Relaxed point defects in Ag3Ga2As3O12 (Ia-3d)

Each is one defect in a periodic cell, named by the atoms that it adds and removes. Nearby atoms may have rearranged, and its site needn't be the most stable one. Unless it was free, the lattice is the bulk crystal's, which may come from another functional.

One interstitial Ga atom (Ag12As12Ga9O48, charge +2, atomic moments summing to 0.9 μB), loosely relaxed in r2SCAN:
81
Lattice="6.1713 6.1713 -6.1713 6.1713 6.1713 6.1713 6.1713 -6.1713 -6.1713" pbc="T T T"
O 11.956 0.558 -10.492
As 10.806 0.028 -9.26
O 13.573 2.52 -8.857
O 9.767 1.254 -8.694
As 12.337 3.061 -7.719
O 8.658 3.62 -7.374
O 8.005 -0.505 -6.741
O 11.768 1.837 -6.679
O 12.941 4.287 -6.703
O 6.735 -4.323 -6.572
As 9.229 -1.546 -6.176
Ag 9.261 1.545 -6.182
Ag 15.403 4.628 -6.156
Ga 12.389 6.143 -6.176
Ga 12.308 -0.002 -6.126
As 9.261 4.634 -6.148
O 6.739 1.848 -5.679
O 10.455 -0.531 -5.569
O 8.024 5.78 -5.613
O 14.193 6.665 -5.605
O 8.695 -2.699 -4.946
O 14.861 2.598 -4.938
O 9.827 3.596 -4.922
Ag 5.875 -2.784 -4.626
As 6.169 3.071 -4.635
Ag 12.338 3.094 -4.629
Ga 7.731 7.685 -4.637
O 6.697 -0.542 -4.337
O 12.831 0.571 -4.322
O 11.836 5.6 -4.339
O 8.765 1.236 -3.653
O 15.961 4.974 -3.693
O 9.643 7.398 -3.651
O 4.938 2.532 -3.577
O 7.423 3.626 -3.618
O 13.58 8.693 -3.579
Ag 4.629 0.019 -3.101
As 7.716 0.015 -3.086
Ag 10.8 0.02 -3.108
Ga 9.286 3.04 -3.083
Ga 15.431 3.119 -3.134
As 10.795 6.166 -3.114
Ag 13.885 6.168 -3.079
Ga 15.387 9.264 -3.061
Ga 9.341 -2.997 -2.999
Ag 7.714 5.845 -2.748
O 4.91 -2.529 -2.551
O 2.556 1.253 -2.553
O 11.142 2.486 -2.555
O 13.593 3.658 -2.576
O 8.761 -1.214 -2.523
O 9.797 4.905 -2.535
O 6.663 0.558 -1.854
O 11.81 6.769 -1.888
O 5.629 5.622 -1.824
Ag 6.187 3.074 -1.545
As 12.368 3.088 -1.538
Ag 12.366 9.229 -1.545
O 3.639 3.634 -1.269
O 8.698 2.596 -1.234
O 9.824 8.761 -1.217
O 4.348 -0.534 -0.55
O 10.468 0.493 -0.571
O 11.791 4.345 -0.533
O 8.003 6.7 -0.532
Ag 3.417 1.55 -0.336
Ga 12.249 -0.091 -0.097
As 9.242 1.541 -0.003
Ag 9.243 4.628 0.014
Ga 12.337 6.213 -0.029
As 9.258 7.719 0.015
O 5.635 1.834 0.528
O 6.724 4.32 0.491
O 11.776 10.468 0.486
O 10.489 6.664 0.555
O 9.802 2.559 1.247
As 6.186 3.088 1.547
O 8.766 4.941 2.525
O 4.955 3.648 2.593
As 7.71 6.17 3.067
O 6.665 5.599 4.294

One interstitial As atom (Ag12As13Ga8O48, charge +3), loosely relaxed in r2SCAN:
81
Lattice="6.1713 6.1713 -6.1713 6.1713 6.1713 6.1713 6.1713 -6.1713 -6.1713" pbc="T T T"
O 11.872 0.459 -10.663
As 10.825 0.008 -9.281
O 13.525 2.555 -8.794
O 9.84 1.269 -8.729
As 12.311 3.094 -7.674
O 8.664 3.637 -7.39
O 8.025 -0.464 -6.743
O 11.767 1.86 -6.64
O 12.876 4.328 -6.649
As 9.263 -1.495 -6.205
Ga 6.195 0.036 -6.16
Ag 9.265 1.585 -6.178
As 9.249 4.648 -6.167
Ag 15.294 4.616 -6.161
Ga 12.346 0.032 -6.126
Ga 12.387 6.182 -6.148
O 7.855 5.688 -5.705
O 10.494 -0.472 -5.635
O 6.785 1.845 -5.646
O 14.186 6.701 -5.553
O 8.734 -2.628 -4.998
O 14.89 2.591 -4.917
O 9.802 3.664 -4.907
As 7.523 7.43 -4.869
As 6.169 3.058 -4.622
Ag 12.345 3.101 -4.588
Ag 6.04 -2.808 -4.522
O 6.69 -0.527 -4.311
O 12.865 0.623 -4.32
O 11.876 5.598 -4.321
O 15.977 4.957 -3.685
O 8.754 1.257 -3.626
O 7.408 3.707 -3.63
O 9.713 7.343 -3.621
O 13.601 8.723 -3.586
O 4.964 2.513 -3.54
Ag 10.788 0.014 -3.216
Ag 4.637 0.045 -3.066
As 7.721 0.021 -3.062
Ga 3.112 3.085 -3.108
Ga 9.251 3.062 -3.06
As 10.845 6.134 -3.083
Ag 13.926 6.174 -3.07
Ga 9.301 -3.032 -3.038
Ag 7.826 6.023 -2.752
O 4.895 -2.475 -2.511
O 8.754 -1.232 -2.54
O 2.55 1.237 -2.469
O 11.125 2.49 -2.537
O 13.609 3.623 -2.504
O 9.834 4.89 -2.488
O 5.753 5.691 -1.907
O 6.681 0.566 -1.823
O 11.865 6.702 -1.849
Ag 12.36 9.123 -1.557
Ag 6.217 3.118 -1.539
As 12.35 3.063 -1.518
O 3.694 3.676 -1.285
O 8.674 2.639 -1.209
O 9.806 8.746 -1.24
O 10.347 0.457 -0.68
O 4.264 -0.407 -0.481
O 12.807 1.677 -0.478
O 8.028 6.691 -0.509
O 11.858 4.263 -0.417
Ga 12.041 -0.277 -0.289
Ag 3.404 1.666 -0.163
As 9.22 1.558 -0.003
Ag 9.288 4.636 0.048
As 9.283 7.724 0.021
O 11.668 10.359 0.446
O 5.654 1.862 0.518
O 6.73 4.354 0.51
O 10.52 6.682 0.562
O 9.875 2.551 1.23
As 6.192 3.114 1.551
O 8.802 4.967 2.508
O 4.935 3.628 2.583
Ga 9.242 3.116 3.074
As 7.723 6.172 3.058
O 6.628 5.494 4.192

O in place of one Ag atom (Ag11As12Ga8O49, charge -1), loosely relaxed in r2SCAN:
80
Lattice="6.1713 6.1713 -6.1713 6.1713 6.1713 6.1713 6.1713 -6.1713 -6.1713" pbc="T T T"
O 11.812 0.631 -10.586
As 10.674 -0.005 -9.523
O 9.785 1.228 -8.755
O 13.607 2.555 -8.741
As 12.366 3.065 -7.709
O 8.726 3.562 -7.411
O 6.734 -4.324 -6.703
O 8.063 -0.467 -6.738
O 12.892 4.324 -6.662
O 11.829 1.847 -6.641
Ag 15.384 4.65 -6.254
As 9.29 -1.542 -6.207
Ga 6.212 0.022 -6.171
Ag 9.345 1.535 -6.166
As 9.259 4.626 -6.18
Ga 12.323 6.157 -6.143
O 10.585 -0.531 -5.751
O 6.774 1.889 -5.668
O 8.029 5.663 -5.645
O 14.174 6.716 -5.611
O 8.736 -2.531 -4.933
O 14.9 2.624 -4.927
O 9.817 3.584 -4.947
Ag 6.237 -3.107 -4.62
As 6.193 3.109 -4.608
Ag 12.329 3.098 -4.626
O 6.708 -0.56 -4.326
O 12.848 0.554 -4.294
O 11.771 5.622 -4.305
O 15.707 4.973 -3.807
O 8.781 1.232 -3.642
O 4.936 2.574 -3.578
O 7.413 3.629 -3.569
O 9.708 7.419 -3.644
O 13.584 8.673 -3.53
Ga 3.105 -3.087 -3.096
Ag 4.656 0.011 -3.074
As 7.741 -0.005 -3.089
Ag 10.812 0.005 -3.138
Ga 9.23 3.135 -3.092
Ga 15.408 3.103 -3.11
As 10.701 6.174 -3.073
Ga 9.263 9.226 -3.069
Ag 13.792 6.207 -3.042
O 4.959 -2.552 -2.587
O 11.086 2.535 -2.575
O 13.544 3.646 -2.616
O 8.794 -1.231 -2.533
O 2.593 1.235 -2.534
O 9.732 4.92 -2.494
O 5.314 5.154 -2.2
O 6.689 0.528 -1.85
O 6.573 5.775 -1.792
O 11.774 6.721 -1.839
As 12.332 3.092 -1.55
Ag 6.206 2.973 -1.504
Ag 12.366 9.261 -1.515
O 8.678 2.588 -1.256
O 3.55 3.51 -1.25
O 9.893 8.794 -1.21
O 4.321 -0.505 -0.579
O 10.476 0.513 -0.583
O 11.829 4.321 -0.474
O 8.202 6.684 -0.416
Ga 0.026 -0.001 -0.014
As 9.244 1.56 -0.026
Ag 9.316 4.653 -0.039
Ga 6.349 6.165 0.033
Ag 3.058 1.535 0.072
As 9.384 7.762 0.055
O 5.598 1.838 0.533
O 11.772 10.52 0.541
O 6.79 4.269 0.569
O 10.617 6.741 0.651
O 9.795 2.617 1.202
As 6.184 3.058 1.584
O 8.781 4.937 2.542
O 4.945 3.638 2.606
As 7.736 6.164 3.097
O 6.675 5.597 4.312

O in place of one Ag atom (Ag11As12Ga8O49, charge -3), relaxed in r2SCAN:
80
Lattice="6.1713 6.1713 -6.1713 6.1713 6.1713 6.1713 6.1713 -6.1713 -6.1713" pbc="T T T"
O 11.652 0.633 -10.6
As 10.844 -0.002 -9.26
Ga 9.262 -3.073 -9.246
O 9.762 1.24 -8.721
O 13.576 2.619 -8.748
O 11.659 -0.635 -7.924
As 12.345 3.118 -7.709
O 8.699 3.561 -7.416
O 6.747 -4.354 -6.696
O 8.037 -0.501 -6.741
O 11.781 1.87 -6.676
O 12.892 4.341 -6.633
As 9.27 -1.543 -6.161
Ag 9.269 1.537 -6.191
As 9.248 4.632 -6.187
Ag 15.438 4.633 -6.156
Ga 6.186 6.153 -6.127
O 6.722 1.828 -5.714
O 10.493 -0.496 -5.572
O 8.019 5.663 -5.63
O 14.207 6.672 -5.609
O 9.825 3.588 -4.954
O 8.69 -2.558 -4.914
O 14.869 2.608 -4.932
Ag 6.204 -3.18 -4.604
As 6.173 3.052 -4.64
Ag 12.329 3.101 -4.618
O 6.681 -0.557 -4.321
O 12.849 0.576 -4.328
O 11.836 5.635 -4.327
O 8.779 1.23 -3.663
O 9.959 7.519 -3.73
O 4.923 2.498 -3.603
O 7.403 3.553 -3.6
O 15.93 4.93 -3.627
O 13.566 8.694 -3.592
Ag 4.635 0 -3.088
As 7.734 -0.001 -3.088
Ag 10.814 0.001 -3.091
Ga 9.246 3.128 -3.101
O 7.734 6.164 -3.091
As 10.75 6.17 -3.088
Ag 13.883 6.171 -3.089
Ga 9.247 9.215 -3.075
O 4.924 -2.498 -2.575
O 11.113 2.468 -2.585
O 13.565 3.646 -2.586
O 8.781 -1.231 -2.514
O 2.59 1.236 -2.531
O 9.968 4.817 -2.443
O 6.681 0.554 -1.855
O 11.838 6.707 -1.852
Ag 6.203 3.175 -1.573
Ag 12.331 9.237 -1.559
As 12.335 3.064 -1.541
O 8.688 2.558 -1.263
O 3.608 3.522 -1.196
O 9.825 8.754 -1.223
O 4.323 -0.499 -0.577
O 10.492 0.494 -0.609
O 8.02 6.679 -0.547
O 11.832 4.27 -0.43
Ag 9.224 4.647 -0.088
Ga 6.187 6.186 -0.051
Ga 6.163 0.022 0.014
As 9.27 1.541 -0.018
Ga 12.336 6.148 -0.02
As 9.249 7.71 0.01
Ag 3.05 1.524 0.083
O 5.657 1.899 0.426
O 6.748 4.352 0.519
O 11.78 10.469 0.496
O 10.495 6.669 0.571
O 9.779 2.647 1.189
As 6.165 3.105 1.535
O 8.761 4.933 2.526
O 4.942 3.699 2.579
Ga 9.264 3.071 3.069
As 7.712 6.17 3.083
O 6.677 5.593 4.322

O in place of one Ga atom (Ag12As12Ga7O49, charge -1, atomic moments summing to 1.8 μB), loosely relaxed in r2SCAN:
80
Lattice="6.1713 6.1713 -6.1713 6.1713 6.1713 6.1713 6.1713 -6.1713 -6.1713" pbc="T T T"
O 11.724 0.632 -10.368
O 9.741 -1.258 -9.695
Ga 9.278 3.076 -9.254
As 10.756 0.022 -9.166
O 13.605 2.476 -8.764
O 9.65 1.222 -8.613
As 12.388 3.067 -7.734
O 8.819 3.542 -7.409
O 10.637 5.55 -6.787
O 7.986 -0.589 -6.728
O 11.771 1.834 -6.727
O 12.987 4.273 -6.678
O 6.819 -4.092 -6.635
As 9.228 -1.603 -6.133
Ga 6.177 0.038 -6.121
Ag 9.252 1.477 -6.149
As 9.379 4.552 -6.147
Ga 12.355 6.139 -6.141
Ag 15.641 4.717 -6.016
O 10.461 -0.56 -5.583
O 6.822 1.776 -5.591
O 8.22 5.599 -5.602
O 14.069 6.73 -5.473
O 14.951 2.701 -4.98
O 8.635 -2.64 -4.92
O 9.896 3.45 -4.918
Ag 12.347 3.031 -4.672
Ag 6.074 -3.213 -4.635
As 6.135 2.996 -4.577
O 12.912 0.646 -4.449
O 6.699 -0.565 -4.272
O 11.77 5.577 -4.299
O 8.878 1.175 -3.555
O 7.386 3.58 -3.571
O 9.714 7.4 -3.643
O 4.949 2.435 -3.456
O 13.533 8.765 -3.479
Ag 7.595 6.125 -3.414
Ga 3.107 3.059 -3.075
Ga 9.207 3.086 -3.088
As 10.744 6.179 -3.075
Ag 13.841 6.237 -3.067
Ga 9.241 9.235 -3.08
Ag 4.679 0.016 -2.992
As 7.771 -0.037 -3.049
Ag 10.904 0.04 -2.885
O 13.559 3.748 -2.691
O 5.001 -2.574 -2.644
O 8.782 -1.286 -2.522
O 11.082 2.586 -2.521
O 9.68 4.951 -2.544
O 6.775 0.559 -1.799
O 5.627 5.551 -1.775
O 11.801 6.726 -1.842
As 12.308 3.318 -1.639
Ag 6.135 3.114 -1.482
Ag 12.451 9.39 -1.423
O 9.847 8.783 -1.256
O 8.597 2.709 -1.213
O 3.556 3.468 -1.179
O 12.514 0.836 -0.778
O 10.131 0.459 -0.701
O 8.059 6.707 -0.584
O 11.734 4.399 -0.463
Ag 3.093 1.424 -0.007
As 9.092 1.579 -0.014
Ag 9.259 4.673 -0.02
Ga 6.17 6.164 -0.024
As 9.278 7.76 -0.029
O 5.596 1.865 0.54
O 11.69 10.292 0.527
O 6.739 4.34 0.595
O 10.513 6.757 0.591
O 9.742 2.566 1.223
As 6.138 3.095 1.601
O 8.967 4.951 2.418
O 4.876 3.624 2.597
As 7.777 6.095 2.903
O 8.657 7.4 3.593
O 6.702 5.282 3.891

O in place of one Ga atom (Ag12As12Ga7O49, charge -3), loosely relaxed in r2SCAN:
80
Lattice="6.1713 6.1713 -6.1713 6.1713 6.1713 6.1713 6.1713 -6.1713 -6.1713" pbc="T T T"
O 11.825 0.69 -10.189
O 9.776 -1.265 -9.663
Ga 9.261 3.074 -9.233
As 10.772 0.016 -9.117
O 13.627 2.528 -8.769
O 9.629 1.209 -8.599
As 12.373 3.072 -7.767
O 8.787 3.554 -7.421
O 11.802 1.826 -6.751
O 8.047 -0.584 -6.73
O 12.92 4.304 -6.707
Ga 6.217 -0.014 -6.171
As 9.33 4.584 -6.164
As 9.275 -1.604 -6.128
Ag 9.268 1.494 -6.141
Ag 15.407 4.604 -6.032
O 6.86 1.693 -5.559
O 8.135 5.547 -5.563
O 10.491 -0.549 -5.546
O 14.919 2.601 -4.966
O 9.899 3.482 -4.968
O 8.691 -2.61 -4.888
Ag 6.187 -3.336 -4.75
Ag 12.39 3.065 -4.691
As 6.165 2.92 -4.555
O 12.966 0.637 -4.439
O 6.735 -0.623 -4.278
O 11.805 5.619 -4.341
O 9.771 7.443 -3.685
O 8.859 1.204 -3.57
O 7.418 3.544 -3.563
O 13.546 8.722 -3.498
O 4.97 2.373 -3.424
Ag 7.648 6.116 -3.294
Ag 4.703 -0.056 -3.064
As 7.79 -0.028 -3.065
Ga 3.122 3.06 -3.059
Ga 9.257 3.12 -3.115
As 10.784 6.212 -3.101
Ag 13.871 6.153 -3.13
Ga 9.276 9.258 -3.067
Ag 10.941 -0.013 -3.037
O 4.986 -2.587 -2.672
O 11.119 2.732 -2.704
O 13.609 3.721 -2.696
O 2.641 1.228 -2.605
O 9.683 5.015 -2.588
O 8.818 -1.253 -2.499
O 11.847 6.757 -1.88
O 6.771 0.57 -1.828
O 5.587 5.511 -1.693
As 12.368 3.183 -1.623
Ag 6.108 3.125 -1.489
Ag 12.371 9.55 -1.412
O 9.857 8.724 -1.275
O 8.528 2.854 -1.227
O 3.605 3.456 -1.149
O 10.246 0.983 -0.985
O 4.4 -0.561 -0.628
O 12.905 1.967 -0.649
O 11.752 4.417 -0.571
O 8.075 6.672 -0.608
O 10.785 -0.129 -0.191
Ga 6.146 0.006 -0.015
Ag 2.758 1.433 0.005
As 9.048 1.735 -0.035
Ag 9.365 4.701 0.017
Ga 6.21 6.159 0.006
As 9.293 7.726 -0.032
O 5.602 1.876 0.531
O 7.945 0.598 0.586
O 6.767 4.33 0.611
O 10.548 6.738 0.568
O 11.652 10.196 0.619
O 9.749 2.584 1.262
As 6.159 3.085 1.605
O 8.906 4.934 2.438
O 4.924 3.65 2.619
As 7.799 6.148 2.983
O 6.779 5.553 4.128

O in place of one Ga atom (Ag12As12Ga7O49, charge -2, atomic moments summing to 0.9 μB), loosely relaxed in r2SCAN:
80
Lattice="6.1713 6.1713 -6.1713 6.1713 6.1713 6.1713 6.1713 -6.1713 -6.1713" pbc="T T T"
O 11.814 0.634 -10.27
O 9.762 -1.267 -9.701
Ga 9.27 3.081 -9.225
As 10.773 0.008 -9.145
O 13.628 2.533 -8.772
O 9.648 1.208 -8.624
As 12.381 3.074 -7.757
O 8.781 3.549 -7.417
O 8.037 -0.577 -6.727
O 11.802 1.83 -6.744
O 12.947 4.297 -6.695
Ga 6.207 -0.012 -6.162
As 9.323 4.585 -6.162
Ga 12.315 6.153 -6.173
As 9.269 -1.595 -6.132
Ag 9.265 1.494 -6.147
Ag 15.543 4.599 -6.015
O 10.496 -0.541 -5.574
O 6.848 1.697 -5.555
O 8.118 5.548 -5.577
O 14.188 6.658 -5.613
O 14.918 2.65 -4.983
O 9.89 3.479 -4.967
O 8.701 -2.596 -4.883
Ag 6.197 -3.321 -4.728
Ag 12.359 3.05 -4.676
As 6.148 2.912 -4.549
O 6.742 -0.627 -4.262
O 11.815 5.613 -4.323
O 9.775 7.45 -3.677
O 7.398 3.546 -3.566
O 8.855 1.2 -3.548
O 13.572 8.704 -3.526
O 4.948 2.38 -3.428
Ag 7.648 6.138 -3.307
Ag 4.697 -0.059 -3.055
Ag 10.935 0.032 -3.13
Ga 9.247 3.129 -3.133
As 10.779 6.21 -3.095
Ag 13.859 6.169 -3.082
Ga 9.284 9.264 -3.07
As 7.785 -0.034 -3.046
Ga 3.095 3.053 -3.048
O 4.993 -2.585 -2.665
O 11.093 2.714 -2.664
O 13.589 3.719 -2.694
O 2.628 1.22 -2.608
O 9.666 5.014 -2.594
O 8.834 -1.245 -2.458
O 11.821 6.77 -1.864
O 6.767 0.566 -1.809
O 5.601 5.523 -1.729
As 12.356 3.193 -1.607
Ag 6.09 3.124 -1.49
Ag 12.411 9.531 -1.425
O 8.534 2.815 -1.224
O 3.595 3.466 -1.157
O 9.84 8.782 -1.249
O 10.294 0.952 -0.944
O 4.4 -0.57 -0.618
O 12.889 1.977 -0.626
O 11.735 4.426 -0.559
O 8.076 6.689 -0.631
O 10.793 -0.092 -0.133
Ag 2.758 1.437 0.005
As 9.025 1.735 -0.01
Ag 9.347 4.709 0.012
Ga 6.212 6.161 -0.015
As 9.282 7.737 -0.032
O 5.655 1.857 0.53
O 6.766 4.329 0.594
O 10.532 6.753 0.578
O 11.645 10.193 0.605
O 9.761 2.573 1.255
As 6.172 3.086 1.6
O 6.818 6.81 1.707
O 8.895 4.925 2.446
O 4.941 3.649 2.62
As 7.787 6.143 2.978
O 6.73 5.562 4.104

O in place of one As atom (Ag12As11Ga8O49, charge +1, atomic moments summing to 3.7 μB), loosely relaxed in r2SCAN:
80
Lattice="6.1713 6.1713 -6.1713 6.1713 6.1713 6.1713 6.1713 -6.1713 -6.1713" pbc="T T T"
O 11.995 0.534 -10.489
O 9.899 -1.253 -9.8
As 10.928 -0.001 -9.262
O 9.894 1.245 -8.712
O 13.478 2.548 -8.701
As 12.27 3.112 -7.651
O 8.731 3.618 -7.376
O 8.047 -0.44 -6.782
O 6.707 -4.322 -6.682
O 11.739 1.885 -6.589
O 12.853 4.337 -6.594
O 10.481 5.771 -6.569
As 9.267 -1.505 -6.244
Ga 6.193 -0.042 -6.186
Ag 15.419 4.578 -6.222
Ga 12.34 0.028 -6.135
Ag 9.245 1.593 -6.117
As 9.262 4.656 -6.122
O 6.677 1.83 -5.76
O 10.494 -0.476 -5.662
O 7.994 5.685 -5.645
O 14.221 6.61 -5.571
O 8.637 -2.514 -5.024
O 9.801 3.65 -4.856
As 6.096 3.052 -4.694
Ag 6.142 -3.077 -4.608
Ag 12.311 3.203 -4.573
O 6.665 -0.542 -4.327
O 12.828 0.603 -4.285
O 12.135 5.596 -4.097
O 9.331 7.525 -3.875
O 8.745 1.246 -3.615
O 4.894 2.429 -3.649
O 7.303 3.608 -3.645
O 13.6 8.73 -3.59
Ga 9.162 -3.081 -3.131
Ga 3.097 -3.044 -3.076
Ag 4.615 -0.003 -3.084
As 7.698 0.001 -3.084
Ag 10.789 0.002 -3.085
Ga 3.098 3.043 -3.094
Ag 7.869 6.213 -3.065
O 11.308 6.168 -3.088
Ag 14.102 6.18 -3.096
Ga 9.153 3.092 -3.046
O 8.74 -1.249 -2.552
O 11.069 2.585 -2.575
O 13.604 3.612 -2.581
O 4.9 -2.44 -2.53
O 2.586 1.209 -2.457
O 9.316 4.827 -2.307
O 12.109 6.74 -2.082
O 5.849 5.653 -1.874
O 6.664 0.542 -1.842
Ag 6.143 3.08 -1.569
As 12.337 3.089 -1.556
Ag 12.307 9.137 -1.601
O 9.799 8.688 -1.315
O 3.671 3.56 -1.247
O 8.636 2.521 -1.15
O 10.493 0.479 -0.525
O 11.798 4.339 -0.518
O 7.996 6.654 -0.513
Ag 9.179 4.58 -0.221
Ga 6.189 0.037 0.018
As 9.265 7.685 -0.044
As 9.268 1.507 0.065
Ag 2.997 1.588 0.207
O 10.482 6.566 0.4
O 11.738 10.454 0.418
O 5.625 1.832 0.517
O 6.706 4.321 0.506
O 9.836 2.611 1.245
O 8.728 8.722 1.207
As 6.165 3.082 1.552
O 8.758 4.96 2.464
O 4.899 3.594 2.572
As 7.712 6.169 3.089
O 6.661 5.561 4.294
Ga 6.168 6.141 6.137

O in place of one As atom (Ag12As11Ga8O49, charge -1, atomic moments summing to 1.9 μB), loosely relaxed in r2SCAN:
80
Lattice="6.1713 6.1713 -6.1713 6.1713 6.1713 6.1713 6.1713 -6.1713 -6.1713" pbc="T T T"
O 11.993 0.524 -10.487
O 9.914 -1.254 -9.808
As 10.938 0 -9.257
O 9.904 1.248 -8.712
O 13.461 2.559 -8.692
As 12.267 3.121 -7.642
O 8.732 3.592 -7.385
O 8.061 -0.411 -6.811
O 6.711 -4.335 -6.673
O 11.715 1.891 -6.59
O 12.862 4.33 -6.582
O 10.496 5.712 -6.606
As 9.263 -1.48 -6.237
Ga 12.341 0.036 -6.156
Ag 15.402 4.585 -6.248
Ag 9.232 1.585 -6.097
As 9.261 4.637 -6.126
Ga 12.344 6.184 -6.063
O 6.698 1.843 -5.753
O 10.504 -0.461 -5.652
O 7.974 5.63 -5.662
O 14.233 6.586 -5.538
O 8.599 -2.415 -5.005
O 14.911 2.577 -4.961
O 9.792 3.628 -4.862
As 6.104 3.053 -4.695
Ag 6.178 -3.079 -4.599
Ag 12.298 3.168 -4.565
O 6.645 -0.495 -4.348
O 12.831 0.596 -4.292
O 12.092 5.584 -4.112
O 9.266 7.587 -3.961
O 8.727 1.252 -3.612
O 4.904 2.437 -3.638
O 7.297 3.621 -3.642
Ga 9.157 -3.109 -3.167
Ga 3.105 -3.072 -3.071
Ag 4.622 -0.003 -3.087
As 7.681 0.001 -3.084
Ag 10.772 -0.004 -3.088
Ga 3.11 3.065 -3.102
Ag 14.089 6.144 -3.096
Ag 8.011 6.153 -3.095
O 11.271 6.216 -3.093
Ga 9.17 3.106 -3.005
O 8.729 -1.248 -2.557
O 13.609 3.592 -2.57
O 4.896 -2.438 -2.531
O 2.594 1.211 -2.489
O 11.078 2.532 -2.548
O 9.33 4.762 -2.217
O 12.11 6.764 -2.058
O 5.814 5.643 -1.85
O 6.645 0.495 -1.821
Ag 6.175 3.079 -1.57
Ag 12.302 9.18 -1.606
As 12.34 3.077 -1.545
O 3.677 3.598 -1.253
O 9.793 8.712 -1.315
O 8.603 2.427 -1.166
O 10.503 0.462 -0.517
O 11.822 4.322 -0.5
O 7.975 6.709 -0.516
Ag 9.186 4.584 -0.059
Ga 12.349 6.16 -0.102
As 9.262 7.704 -0.052
Ag 3.025 1.59 0.049
Ga 12.342 12.309 -0.016
As 9.263 1.485 0.065
O 10.496 6.628 0.428
O 11.721 10.45 0.42
O 5.65 1.853 0.492
O 6.711 4.338 0.506
O 9.852 2.576 1.251
As 6.166 3.092 1.545
O 4.902 3.629 2.548
O 8.76 4.955 2.485
O 7.437 2.568 2.562
As 7.709 6.171 3.085
O 6.656 5.577 4.289

O in place of one As atom (Ag12As11Ga8O49, charge -3), loosely relaxed in r2SCAN:
80
Lattice="6.1713 6.1713 -6.1713 6.1713 6.1713 6.1713 6.1713 -6.1713 -6.1713" pbc="T T T"
O 11.669 0.575 -10.521
As 10.665 -0.005 -9.259
O 13.544 2.415 -8.89
O 9.632 1.227 -8.718
O 11.725 -0.562 -8.035
As 12.341 2.997 -7.823
O 8.712 3.565 -7.429
O 13.023 4.25 -6.958
O 6.703 -4.298 -6.686
O 8.144 -0.601 -6.657
O 11.727 1.815 -6.735
Ga 6.269 0.11 -6.201
Ag 9.216 1.501 -6.169
As 9.261 4.622 -6.205
Ga 12.426 6.06 -6.165
As 9.35 -1.635 -6.126
Ag 15.383 4.657 -6.15
O 7.994 5.664 -5.696
O 10.553 -0.557 -5.544
O 6.853 1.915 -5.395
O 8.762 -2.716 -4.93
O 14.887 2.574 -4.91
O 9.735 3.587 -4.939
Ag 6.213 -3 -4.692
Ag 12.344 3.084 -4.711
O 12.22 5.268 -4.598
As 6.168 3.164 -4.532
O 6.706 -0.541 -4.334
O 12.849 0.589 -4.316
O 8.797 1.272 -3.57
O 15.812 4.922 -3.619
O 9.648 7.189 -3.615
O 4.917 2.572 -3.523
O 7.363 3.762 -3.47
Ag 7.541 6.229 -3.252
Ag 4.667 -0.001 -3.106
As 7.763 -0.003 -3.092
Ag 10.813 0.009 -3.11
Ga 3.077 3.078 -3.056
Ga 9.261 3.243 -3.074
Ag 13.498 6.153 -3.126
Ga 9.291 9.078 -3.077
O 4.919 -2.593 -2.669
O 8.808 -1.269 -2.628
O 11.089 2.645 -2.594
O 10.28 6.23 -2.645
O 2.599 1.209 -2.497
O 13.633 3.61 -2.532
O 9.363 5.107 -2.39
O 6.706 0.534 -1.85
As 12.341 3.146 -1.551
O 12.37 7.114 -1.59
Ag 6.211 3.028 -1.501
Ag 12.355 9.286 -1.474
O 8.721 2.653 -1.246
O 3.729 3.499 -1.198
O 9.751 8.81 -1.209
O 10.536 0.542 -0.665
O 4.328 -0.555 -0.636
O 11.8 4.397 -0.535
O 7.982 6.73 -0.54
Ga 12.316 0.023 -0.026
As 9.334 1.603 -0.049
Ag 9.286 4.689 0.003
Ga 6.168 6.153 -0.02
As 9.263 7.716 0.007
Ag 3.181 1.459 0.088
O 8.14 0.556 0.498
O 5.651 1.805 0.495
O 6.73 4.315 0.507
O 10.51 6.717 0.581
O 11.745 10.531 0.555
O 9.894 2.648 1.186
As 6.18 3.041 1.535
O 7.47 2.556 2.506
O 8.773 4.956 2.512
O 4.935 3.555 2.579
Ga 9.248 3.069 3.053
As 7.719 6.174 3.081
O 6.659 5.588 4.293
